Relaxed structures from a DFT study of these cases:
- a Si vacancy with added H near the interface of SiO2 on the polar faces of 4H-SiC
- a Si vacancy near the interface of SiO2 on the polar faces of 4H-SiC

They can include metastable forms and reference structures, such as a clean host or a free molecule. Learned potentials proposed many of the starting structures, and made any amorphous part.

A periodic cell (C91H9O63Si119, net moment 1 μB), relaxed in HSE06:
282
Lattice="11.0972 0 0 -0.4268 11.089 0 -0.8096 0.6209 25.9901" pbc="T T T"
C 4.058 4.633 0.506
C 3.167 7.623 0.632
C 7.963 1.046 0.735
C 4.933 1.633 0.652
C 0.968 5.298 0.726
C 6.154 6.862 0.706
C 8.272 9.03 0.706
C 10.849 0.112 0.772
C 1.885 2.38 0.764
C 10.013 3.05 0.796
C 7.031 3.889 0.782
C 9.183 6.066 0.809
C 0.181 8.288 0.808
C 5.304 9.816 0.784
C 2.317 10.559 0.765
Si 3.626 2.897 1.236
Si 2.75 5.85 1.174
Si 5.735 5.128 1.296
Si 4.875 8.085 1.334
Si 1.894 8.817 1.347
Si 7.033 10.326 1.274
Si 1.458 0.661 1.385
Si 6.596 2.174 1.354
Si 0.605 3.578 1.39
Si 8.736 4.318 1.395
Si -0.227 6.583 1.439
Si 7.853 7.32 1.351
Si 9.98 9.498 1.379
Si 4.033 11.042 1.364
Si 9.632 1.364 1.503
C 2.75 5.84 3.123
C 6.594 2.149 3.237
C 3.62 2.896 3.16
C 5.727 5.109 3.194
C 7.876 7.317 3.232
C 4.877 8.071 3.215
C 1.904 8.804 3.232
C 7.034 10.311 3.191
C 4.034 11.034 3.241
C 1.467 0.667 3.261
C 9.601 1.387 3.335
C 0.618 3.607 3.265
C 8.735 4.355 3.265
C -0.222 6.569 3.289
C 9.999 9.52 3.257
Si 5.308 3.383 3.839
Si 2.341 4.122 3.818
Si 4.447 6.34 3.819
Si 1.496 7.07 3.848
Si 6.591 8.57 3.831
Si 6.171 0.427 3.859
Si 3.183 1.178 3.853
Si 0.21 1.894 3.921
Si 8.297 2.631 3.891
Si 10.444 4.842 3.892
Si 7.437 5.592 3.851
Si 9.583 7.803 3.884
Si 3.607 9.305 3.861
Si 0.617 10.025 3.876
Si 8.726 10.749 3.897
C 6.17 0.414 5.749
C 5.312 3.374 5.736
C 2.343 4.119 5.725
C 7.442 5.594 5.74
C 4.454 6.341 5.721
C 1.494 7.071 5.74
C 6.59 8.564 5.729
C 3.182 1.171 5.752
C 0.2 1.895 5.793
C 8.296 2.63 5.77
C 10.443 4.848 5.769
C 9.589 7.807 5.763
C 3.608 9.302 5.753
C 0.62 10.03 5.767
C 8.726 10.753 5.773
Si 5.728 5.104 6.346
Si 7.869 7.328 6.349
Si 1.482 0.667 6.399
Si 9.579 1.393 6.383
Si 6.585 2.134 6.375
Si 3.612 2.889 6.381
Si 0.64 3.626 6.377
Si 8.727 4.36 6.371
Si 2.762 5.836 6.369
Si -0.214 6.577 6.367
Si 4.885 8.065 6.363
Si 1.905 8.799 6.376
Si 10.012 9.53 6.395
Si 7.019 10.276 6.385
Si 4.034 11.026 6.38
C 8.73 4.359 8.249
C 5.723 5.102 8.222
C -0.209 6.583 8.244
C 7.87 7.337 8.217
C 1.48 0.669 8.288
C 9.577 1.391 8.254
C 6.581 2.122 8.258
C 3.614 2.882 8.28
C 0.645 3.627 8.254
C 2.759 5.831 8.257
C 4.887 8.062 8.272
C 1.905 8.802 8.259
C 10.013 9.536 8.279
C 7.022 10.279 8.269
C 4.031 11.022 8.269
Si 10.04 3.106 8.846
Si 6.989 3.856 8.831
Si 9.163 6.12 8.822
Si 7.876 0.914 8.914
Si 4.881 1.646 8.936
Si 1.91 2.401 8.919
Si 4.034 4.606 8.906
Si 1.056 5.345 8.905
Si 6.174 6.821 8.855
Si 3.178 7.558 8.884
Si 0.203 8.303 8.897
Si 8.297 9.046 8.895
Si 5.315 9.792 8.899
Si 2.334 10.521 8.907
Si -0.663 11.267 8.904
C 10.051 3.096 10.706
C 6.982 3.836 10.683
C 9.171 6.126 10.672
C 6.308 6.692 10.695
C 2.995 7.503 10.729
C 5.361 9.979 10.749
C 7.89 0.926 10.827
C 1.906 2.41 10.825
C 4.036 4.601 10.815
C 1.048 5.332 10.816
C 0.191 8.302 10.79
C 8.301 9.05 10.793
C 2.325 10.527 10.8
C -0.667 11.279 10.795
C 4.875 1.652 10.868
Si 8.73 4.359 11.088
Si 1.47 0.679 11.406
Si 6.606 2.155 11.45
Si 5.758 5.075 11.399
Si -0.248 6.564 11.395
Si 7.895 7.318 11.405
Si 1.896 8.817 11.432
Si 10.015 9.55 11.393
Si 9.593 1.432 11.453
Si 3.596 2.899 11.498
Si 0.6 3.618 11.454
Si 2.768 5.823 11.46
Si 7.041 10.279 11.458
Si 4.004 10.997 11.498
H 4.947 8.158 12.512
C 8.737 4.345 12.811
C 1.476 0.682 13.263
C 5.814 5.088 13.277
C -0.28 6.535 13.294
C 7.9 7.279 13.301
C 1.887 8.801 13.306
C 10.019 9.563 13.26
C 7.026 10.279 13.347
C 9.586 1.458 13.428
C 6.621 2.179 13.379
C 0.564 3.629 13.407
C 2.791 5.861 13.357
C 4.015 10.982 13.417
C 3.581 2.925 13.46
C 4.925 8.076 13.613
Si 10.194 4.795 13.839
Si 7.639 5.441 13.793
Si 9.606 7.82 13.849
Si 8.357 2.886 13.869
Si 1.427 7.072 13.893
Si 0.618 10.051 13.884
Si 8.738 10.782 13.934
Si 6.17 0.433 13.972
Si 3.158 1.154 13.964
Si 0.226 1.878 13.994
Si 5.348 3.413 13.961
Si 2.246 4.2 14.041
Si 4.553 6.293 13.957
Si 6.686 8.538 14.029
Si 3.539 9.236 14.104
C 8.722 4.408 15.128
H 1.276 7.131 15.342
O 9.583 7.957 15.48
O 0.659 10.221 15.527
O 6.061 0.451 15.588
O 2.947 1.033 15.594
O 5.511 3.603 15.594
O 4.771 6.118 15.581
O 7.049 8.574 15.646
O 8.772 10.527 15.566
O 0.429 1.662 15.655
O 1.992 4.485 15.657
O 3.256 8.987 15.714
Si 8.548 9.021 16.148
Si 1.526 0.544 16.222
H 8.706 4.447 16.213
Si 5.173 4.872 16.538
H 10.392 1.775 17.082
Si 2.394 5.122 17.1
O 2.44 6.736 17.106
Si 6.212 0.766 17.151
Si 3.045 8.244 17.151
O 7.449 1.783 17.329
O 3.863 4.533 17.419
O 4.885 1.491 17.746
O 6.258 5.242 17.667
O 8.812 8.963 17.715
O 4.515 8.196 17.808
O 1.228 11.477 17.82
O 10.018 1.56 17.945
O 6.046 10.424 17.872
O 2.04 9.061 18.119
O 1.492 4.574 18.326
Si 8.607 2.165 18.388
O 8.711 3.787 18.516
Si 5.569 9.079 18.64
O 8.944 6.489 18.716
Si 8.399 8 18.941
O 6.787 8.091 19.015
Si 1.462 10.317 18.957
Si 4.54 2.221 19.155
O 2.976 2.595 19.292
Si 5.867 5.035 19.266
O 5.458 3.49 19.459
Si 8.689 5.081 19.49
Si 1.872 3.706 19.654
H 4.826 5.949 19.723
O 0.049 10.048 19.678
O 8.178 1.464 19.781
O 4.863 9.55 20.001
O 7.215 5.234 20.139
O 0.518 3.006 20.196
O 2.505 10.656 20.17
O 4.957 1.152 20.281
O 9.037 8.599 20.284
O 9.781 4.86 20.651
Si 4.054 10.759 20.675
Si 10.078 9.698 20.836
O 2.425 4.66 20.871
Si 8.666 1.173 21.286
Si -0.521 3.605 21.297
O 9.233 10.983 21.333
O 9.53 2.471 21.741
O 1.053 6.702 21.763
O -0.243 9.018 22.083
O 7.339 0.948 22.205
Si 1.652 5.25 22.174
O 4.515 10.681 22.226
O 0.411 4.223 22.49
Si 0.194 7.635 22.767
Si 5.62 11.532 23.067
O 9.972 6.79 23.22
O 2.536 5.5 23.506
O 5.221 1.571 23.843
O 8.832 4.46 24.121
O 1.146 7.917 24.051
O 4.113 3.701 24.235
O 9.757 2.032 24.334
O 5.075 5.995 24.319
O 3.932 8.185 24.281
O 6.673 8.25 24.296
O 2.378 10.116 24.345
O 6.167 10.656 24.296
O -0.002 11.25 24.347
O 2.625 1.582 24.378
O 8.71 10.377 24.353
Si 9.591 5.875 24.487
Si 3.678 5.176 24.61
Si 4.077 2.205 24.759
Si 5.316 7.516 24.83
Si 2.438 8.563 24.775
Si 7.313 9.676 24.843
Si 1.498 11.322 24.914
Si 9.631 11.629 24.902
Si 8.797 3.121 25.064
O -0.099 5.666 25.306
O 7.447 2.143 25.351
O 8.552 6.76 25.367
H 0.993 3.01 25.661
H 6.253 4.498 25.678
H -0.647 8.864 25.704
H 4.465 10.449 25.682

A periodic cell (C91H9O63Si119, net moment 3 μB), relaxed in HSE06:
282
Lattice="11.0972 0 0 -0.4268 11.089 0 -0.8096 0.6209 25.9901" pbc="T T T"
C 4.058 4.634 0.507
C 3.167 7.625 0.632
C 7.963 1.047 0.735
C 4.933 1.634 0.652
C 0.968 5.3 0.726
C 6.154 6.863 0.706
C 8.272 9.031 0.706
C 10.85 0.114 0.772
C 1.885 2.381 0.764
C 10.013 3.052 0.796
C 7.031 3.89 0.782
C 9.183 6.067 0.809
C 0.182 8.289 0.808
C 5.304 9.817 0.785
C 2.317 10.561 0.765
Si 3.626 2.898 1.236
Si 2.75 5.851 1.174
Si 5.735 5.129 1.296
Si 4.875 8.086 1.335
Si 1.894 8.819 1.348
Si 7.033 10.327 1.275
Si 1.458 0.662 1.385
Si 6.596 2.175 1.354
Si 0.605 3.579 1.39
Si 8.736 4.319 1.395
Si -0.227 6.584 1.438
Si 7.853 7.321 1.352
Si 9.98 9.499 1.379
Si 4.033 11.043 1.365
Si 9.632 1.365 1.503
C 2.75 5.842 3.124
C 6.594 2.15 3.237
C 3.62 2.897 3.159
C 5.727 5.11 3.195
C 7.876 7.319 3.233
C 4.877 8.072 3.216
C 1.905 8.805 3.233
C 7.034 10.312 3.192
C 4.034 11.035 3.242
C 1.467 0.668 3.261
C 9.601 1.388 3.335
C 0.618 3.608 3.265
C 8.735 4.356 3.265
C -0.222 6.57 3.289
C 9.999 9.521 3.257
Si 5.308 3.384 3.839
Si 2.341 4.123 3.818
Si 4.448 6.341 3.82
Si 1.496 7.071 3.848
Si 6.59 8.571 3.832
Si 6.171 0.428 3.859
Si 3.183 1.179 3.853
Si 0.21 1.895 3.921
Si 8.297 2.632 3.891
Si 10.444 4.843 3.892
Si 7.438 5.593 3.851
Si 9.583 7.804 3.884
Si 3.607 9.306 3.863
Si 0.617 10.027 3.876
Si 8.726 10.75 3.896
C 6.17 0.415 5.748
C 5.311 3.375 5.735
C 2.343 4.121 5.725
C 7.443 5.594 5.74
C 4.454 6.343 5.723
C 1.494 7.072 5.74
C 6.59 8.564 5.731
C 3.181 1.173 5.752
C 0.2 1.897 5.793
C 8.296 2.631 5.77
C 10.443 4.849 5.769
C 9.589 7.808 5.762
C 3.609 9.302 5.756
C 0.619 10.032 5.766
C 8.726 10.755 5.773
Si 5.729 5.104 6.347
Si 7.871 7.328 6.349
Si 1.481 0.669 6.399
Si 9.578 1.395 6.383
Si 6.584 2.134 6.374
Si 3.612 2.891 6.381
Si 0.64 3.628 6.377
Si 8.727 4.361 6.371
Si 2.762 5.838 6.369
Si -0.214 6.579 6.367
Si 4.886 8.065 6.37
Si 1.904 8.801 6.376
Si 10.011 9.532 6.394
Si 7.019 10.278 6.386
Si 4.034 11.028 6.38
C 8.731 4.359 8.249
C 5.725 5.101 8.221
C -0.208 6.584 8.243
C 7.873 7.337 8.216
C 1.479 0.672 8.288
C 9.577 1.393 8.254
C 6.581 2.122 8.257
C 3.613 2.885 8.28
C 0.645 3.629 8.253
C 2.759 5.833 8.257
C 4.889 8.062 8.284
C 1.902 8.805 8.258
C 10.011 9.537 8.279
C 7.021 10.281 8.269
C 4.029 11.025 8.268
Si 10.04 3.107 8.846
Si 6.99 3.855 8.832
Si 9.166 6.119 8.821
Si 7.875 0.915 8.914
Si 4.88 1.65 8.936
Si 1.91 2.403 8.919
Si 4.035 4.609 8.906
Si 1.056 5.346 8.905
Si 6.18 6.816 8.857
Si 3.172 7.562 8.885
Si 0.2 8.305 8.897
Si 8.295 9.046 8.895
Si 5.312 9.798 8.9
Si 2.332 10.523 8.907
Si -0.664 11.269 8.903
C 10.053 3.096 10.706
C 6.987 3.828 10.683
C 9.181 6.123 10.671
C 6.337 6.666 10.691
C 2.972 7.506 10.727
C 5.358 10.002 10.748
C 7.891 0.925 10.827
C 1.906 2.412 10.825
C 4.04 4.608 10.815
C 1.05 5.332 10.816
C 0.183 8.305 10.79
C 8.296 9.048 10.794
C 2.322 10.53 10.8
C -0.668 11.279 10.795
C 4.873 1.66 10.868
Si 8.732 4.357 11.087
Si 1.469 0.681 11.406
Si 6.606 2.152 11.45
Si 5.767 5.067 11.398
Si -0.245 6.564 11.395
Si 7.905 7.311 11.404
Si 1.885 8.821 11.431
Si 10.01 9.551 11.393
Si 9.593 1.432 11.453
Si 3.596 2.905 11.499
Si 0.601 3.619 11.454
Si 2.768 5.825 11.461
Si 7.041 10.28 11.458
Si 4 11.008 11.497
H 4.948 8.157 12.495
C 8.738 4.345 12.811
C 1.475 0.684 13.264
C 5.816 5.086 13.276
C -0.279 6.535 13.295
C 7.904 7.278 13.3
C 1.885 8.803 13.305
C 10.018 9.564 13.261
C 7.026 10.28 13.347
C 9.586 1.459 13.428
C 6.622 2.178 13.38
C 0.565 3.63 13.407
C 2.791 5.862 13.358
C 4.014 10.985 13.416
C 3.581 2.927 13.46
C 4.926 8.075 13.598
Si 10.195 4.796 13.839
Si 7.64 5.44 13.793
Si 9.607 7.82 13.849
Si 8.357 2.886 13.869
Si 1.427 7.074 13.893
Si 0.617 10.053 13.885
Si 8.738 10.783 13.935
Si 6.169 0.434 13.972
Si 3.157 1.156 13.965
Si 0.226 1.879 13.994
Si 5.349 3.413 13.962
Si 2.246 4.201 14.041
Si 4.555 6.292 13.952
Si 6.688 8.537 14.023
Si 3.54 9.237 14.096
C 8.723 4.408 15.128
H 1.274 7.135 15.342
O 9.583 7.958 15.48
O 0.659 10.223 15.527
O 6.061 0.449 15.588
O 2.946 1.036 15.594
O 5.511 3.606 15.595
O 4.775 6.123 15.577
O 7.047 8.572 15.641
O 8.769 10.527 15.566
O 0.428 1.664 15.655
O 1.991 4.487 15.657
O 3.263 8.984 15.707
Si 8.545 9.02 16.147
Si 1.525 0.547 16.222
H 8.707 4.447 16.213
Si 5.174 4.877 16.535
H 10.394 1.777 17.084
Si 2.395 5.125 17.1
O 2.442 6.74 17.104
Si 3.049 8.246 17.147
Si 6.213 0.765 17.151
O 7.449 1.783 17.328
O 3.865 4.538 17.417
O 4.885 1.489 17.746
O 6.26 5.247 17.666
O 8.808 8.962 17.713
O 4.517 8.198 17.806
O 1.227 11.48 17.82
O 10.017 1.56 17.945
O 6.049 10.423 17.872
O 2.044 9.067 18.112
O 1.494 4.578 18.326
Si 8.607 2.165 18.387
O 8.711 3.787 18.515
Si 5.57 9.079 18.64
O 8.944 6.489 18.716
Si 8.398 8 18.941
O 6.787 8.09 19.018
Si 1.463 10.319 18.955
Si 4.541 2.221 19.154
O 2.978 2.598 19.29
Si 5.868 5.036 19.264
O 5.461 3.49 19.454
Si 8.689 5.081 19.489
Si 1.874 3.708 19.654
H 4.826 5.949 19.723
O 0.051 10.045 19.676
O 8.177 1.464 19.781
O 4.863 9.551 19.999
O 7.215 5.235 20.138
O 0.519 3.008 20.195
O 2.506 10.657 20.169
O 4.957 1.155 20.282
O 9.038 8.599 20.282
O 9.782 4.86 20.65
Si 4.055 10.761 20.675
Si 10.079 9.698 20.834
O 2.427 4.661 20.871
Si 8.667 1.173 21.285
Si -0.52 3.605 21.296
O 9.235 10.983 21.331
O 9.532 2.471 21.739
O 1.053 6.702 21.763
O -0.242 9.019 22.082
O 7.34 0.948 22.205
Si 1.653 5.25 22.174
O 4.516 10.682 22.225
O 0.412 4.223 22.489
Si 0.195 7.636 22.767
Si 5.621 11.533 23.066
O 9.973 6.791 23.22
O 2.536 5.501 23.506
O 5.222 1.572 23.842
O 8.832 4.461 24.121
O 1.146 7.918 24.05
O 4.114 3.701 24.235
O 9.757 2.033 24.333
O 5.075 5.996 24.319
O 3.933 8.186 24.281
O 6.673 8.251 24.296
O 2.378 10.117 24.345
O 6.167 10.657 24.296
O -0.002 11.251 24.347
O 2.626 1.583 24.377
O 8.71 10.378 24.353
Si 9.591 5.876 24.487
Si 3.678 5.177 24.611
Si 4.077 2.206 24.759
Si 5.316 7.517 24.831
Si 2.438 8.564 24.775
Si 7.313 9.677 24.843
Si 1.498 11.324 24.914
Si 9.631 11.63 24.901
Si 8.797 3.122 25.063
O -0.099 5.667 25.306
O 7.447 2.144 25.35
O 8.552 6.761 25.367
H 0.993 3.011 25.66
H 6.253 4.499 25.679
H -0.646 8.865 25.704
H 4.465 10.449 25.683

A periodic cell (C91H9O63Si119, charge -1, net moment 2 μB), relaxed in HSE06:
282
Lattice="11.0972 0 0 -0.4268 11.089 0 -0.8096 0.6209 25.9901" pbc="T T T"
C 4.056 4.632 0.507
C 3.164 7.623 0.633
C 7.961 1.046 0.737
C 4.932 1.631 0.652
C 0.966 5.298 0.728
C 6.152 6.861 0.707
C 8.269 9.03 0.706
C 10.848 0.112 0.773
C 1.884 2.379 0.765
C 10.012 3.05 0.797
C 7.03 3.888 0.783
C 9.181 6.066 0.81
C 0.179 8.288 0.809
C 5.303 9.815 0.785
C 2.315 10.559 0.766
Si 3.625 2.895 1.24
Si 2.748 5.849 1.179
Si 5.733 5.127 1.3
Si 4.873 8.084 1.338
Si 7.031 10.325 1.279
Si 1.456 0.66 1.389
Si 6.595 2.174 1.358
Si 0.604 3.577 1.394
Si 8.734 4.317 1.398
Si -0.229 6.582 1.442
Si 7.851 7.32 1.354
Si 1.892 8.817 1.352
Si 9.978 9.498 1.383
Si 4.032 11.041 1.369
Si 9.63 1.363 1.506
C 2.749 5.84 3.124
C 6.593 2.148 3.238
C 3.619 2.895 3.16
C 5.725 5.108 3.195
C 7.874 7.317 3.232
C 4.875 8.07 3.216
C 1.903 8.803 3.234
C 7.032 10.311 3.192
C 4.033 11.033 3.243
C 1.466 0.666 3.262
C 9.6 1.386 3.336
C 0.617 3.606 3.266
C 8.733 4.354 3.265
C -0.224 6.568 3.289
C 9.997 9.519 3.258
Si 5.307 3.382 3.845
Si 2.34 4.122 3.824
Si 4.446 6.339 3.826
Si 6.589 8.569 3.837
Si 6.169 0.426 3.865
Si 3.182 1.177 3.859
Si 0.208 1.893 3.926
Si 8.296 2.631 3.896
Si 10.443 4.841 3.897
Si 7.436 5.592 3.856
Si 1.495 7.069 3.853
Si 9.581 7.802 3.889
Si 3.605 9.304 3.869
Si 0.616 10.024 3.883
Si 8.725 10.748 3.902
C 6.169 0.413 5.75
C 5.311 3.373 5.737
C 2.342 4.12 5.726
C 7.441 5.593 5.74
C 4.452 6.341 5.723
C 1.493 7.07 5.741
C 6.589 8.563 5.73
C 3.181 1.171 5.753
C 0.199 1.895 5.794
C 8.295 2.629 5.771
C 10.441 4.847 5.769
C 9.587 7.806 5.763
C 3.607 9.3 5.756
C 0.618 10.029 5.768
C 8.724 10.753 5.774
Si 1.481 0.666 6.406
Si 9.577 1.393 6.39
Si 6.583 2.132 6.383
Si 3.611 2.889 6.389
Si 0.639 3.626 6.383
Si 8.725 4.36 6.378
Si 5.727 5.104 6.355
Si 2.761 5.838 6.379
Si -0.216 6.577 6.373
Si 7.868 7.327 6.357
Si 4.885 8.064 6.377
Si 1.904 8.797 6.386
Si 10.009 9.53 6.402
Si 7.017 10.275 6.395
Si 4.033 11.025 6.389
C 8.729 4.358 8.249
C 5.723 5.102 8.222
C -0.211 6.582 8.241
C 7.869 7.336 8.218
C 1.479 0.669 8.289
C 9.576 1.39 8.255
C 6.58 2.12 8.259
C 3.613 2.884 8.281
C 0.644 3.626 8.253
C 2.756 5.835 8.261
C 4.886 8.06 8.275
C 1.901 8.799 8.262
C 10.01 9.536 8.279
C 7.02 10.277 8.272
C 4.029 11.021 8.271
Si 6.987 3.855 8.84
Si 9.162 6.119 8.829
Si 7.874 0.911 8.924
Si 4.88 1.646 8.946
Si 1.91 2.401 8.926
Si 10.039 3.106 8.852
Si 4.035 4.609 8.916
Si 1.054 5.345 8.911
Si 6.175 6.819 8.871
Si 3.175 7.561 8.904
Si 0.198 8.302 8.902
Si 8.293 9.044 8.907
Si 5.311 9.79 8.915
Si 2.333 10.519 8.917
Si -0.664 11.267 8.91
C 10.055 3.096 10.706
C 6.985 3.829 10.685
C 9.178 6.124 10.672
C 6.325 6.678 10.7
C 7.894 0.92 10.828
C 1.908 2.411 10.825
C 4.038 4.612 10.818
C 1.053 5.336 10.812
C 3.107 7.545 10.768
C 0.188 8.3 10.786
C 8.297 9.046 10.798
C 5.357 9.983 10.757
C 2.325 10.524 10.801
C -0.665 11.277 10.795
C 4.872 1.658 10.868
Si 8.731 4.359 11.089
H 4.087 7.836 11.166
Si 1.475 0.676 11.409
Si 5.768 5.079 11.41
Si -0.247 6.562 11.396
Si 7.891 7.311 11.417
Si 1.892 8.799 11.424
Si 10.013 9.544 11.395
Si 9.594 1.43 11.455
Si 6.608 2.15 11.451
Si 3.6 2.908 11.501
Si 0.604 3.624 11.455
Si 2.763 5.845 11.453
Si 7.03 10.27 11.471
Si 4.011 10.995 11.505
C 8.744 4.344 12.811
C 1.482 0.682 13.264
C 5.823 5.086 13.284
C 2.796 5.867 13.347
C -0.274 6.535 13.292
C 7.91 7.276 13.306
C 1.891 8.8 13.294
C 10.024 9.563 13.258
C 9.593 1.46 13.424
C 6.627 2.178 13.375
C 0.573 3.632 13.405
C 7.034 10.286 13.351
C 4.02 10.989 13.414
C 3.586 2.928 13.457
C 4.94 8.079 13.639
Si 10.201 4.797 13.836
Si 7.643 5.444 13.79
Si 9.608 7.817 13.847
Si 8.361 2.885 13.864
Si 4.574 6.346 13.935
Si 1.438 7.075 13.886
Si 0.629 10.043 13.879
Si 8.74 10.782 13.931
Si 6.173 0.429 13.964
Si 3.169 1.153 13.962
Si 0.232 1.88 13.99
Si 5.355 3.416 13.957
Si 2.259 4.213 14.031
Si 6.641 8.526 14.003
Si 3.587 9.2 14.063
C 8.73 4.405 15.125
H 1.278 7.127 15.335
O 9.609 7.963 15.479
O 0.654 10.225 15.523
O 6.064 0.467 15.585
O 2.949 1.044 15.594
O 5.517 3.567 15.598
O 4.736 6.064 15.571
O 7.074 8.581 15.63
O 8.792 10.538 15.565
O 0.428 1.665 15.655
O 2 4.483 15.654
O 3.209 9.012 15.696
Si 8.559 9.024 16.129
Si 1.529 0.544 16.21
H 8.716 4.443 16.21
Si 5.165 4.843 16.524
Si 6.211 0.78 17.141
H 10.391 1.758 17.066
Si 2.408 5.123 17.09
O 2.454 6.735 17.112
Si 3.043 8.254 17.116
O 7.447 1.799 17.333
O 3.865 4.508 17.431
O 4.886 1.504 17.75
O 6.256 5.216 17.658
O 8.825 8.97 17.703
O 4.515 8.218 17.78
O 1.231 11.474 17.814
O 10.021 1.57 17.939
O 6.051 10.445 17.876
O 2.041 9.05 18.12
O 1.497 4.58 18.321
Si 8.612 2.172 18.381
O 8.718 3.792 18.526
Si 5.569 9.088 18.614
O 8.945 6.496 18.718
Si 8.399 8.012 18.922
Si 1.466 10.312 18.943
O 6.788 8.099 18.996
Si 4.535 2.226 19.157
O 2.968 2.59 19.305
Si 5.858 5.035 19.251
O 5.445 3.496 19.486
Si 8.681 5.091 19.489
Si 1.87 3.712 19.645
H 4.822 5.961 19.702
O 0.055 10.05 19.678
O 8.186 1.469 19.778
O 4.869 9.548 19.988
O 7.204 5.243 20.13
O 0.509 3.022 20.191
O 2.507 10.651 20.164
O 4.955 1.153 20.282
O 9.03 8.608 20.274
O 9.765 4.871 20.662
Si 4.057 10.754 20.66
Si 10.077 9.7 20.825
O 2.422 4.661 20.871
Si 8.669 1.177 21.281
Si -0.529 3.614 21.293
O 9.237 10.987 21.334
O 9.531 2.475 21.744
O 1.052 6.704 21.765
O -0.251 9.016 22.079
O 7.341 0.95 22.203
Si 1.65 5.249 22.171
O 4.519 10.675 22.216
O 0.405 4.228 22.49
Si 0.19 7.638 22.765
Si 5.619 11.529 23.056
O 9.97 6.791 23.222
O 2.533 5.496 23.507
O 5.217 1.566 23.837
O 1.142 7.921 24.049
O 8.831 4.459 24.123
O 4.115 3.699 24.237
O 9.756 2.031 24.336
O 5.071 5.995 24.319
O 3.929 8.184 24.282
O 6.669 8.25 24.297
O 2.376 10.117 24.347
O 6.167 10.656 24.289
O -0.003 11.25 24.349
O 2.624 1.582 24.379
O 8.709 10.377 24.355
Si 9.59 5.874 24.488
Si 3.675 5.174 24.612
Si 4.077 2.203 24.759
Si 5.312 7.516 24.833
Si 2.435 8.563 24.777
Si 7.309 9.677 24.844
Si 1.496 11.323 24.918
Si 9.63 11.628 24.904
Si 8.795 3.12 25.066
O -0.1 5.667 25.306
O 7.444 2.144 25.351
O 8.549 6.758 25.367
H 0.991 3.009 25.662
H 6.251 4.497 25.68
H -0.648 8.863 25.705
H 4.464 10.448 25.683
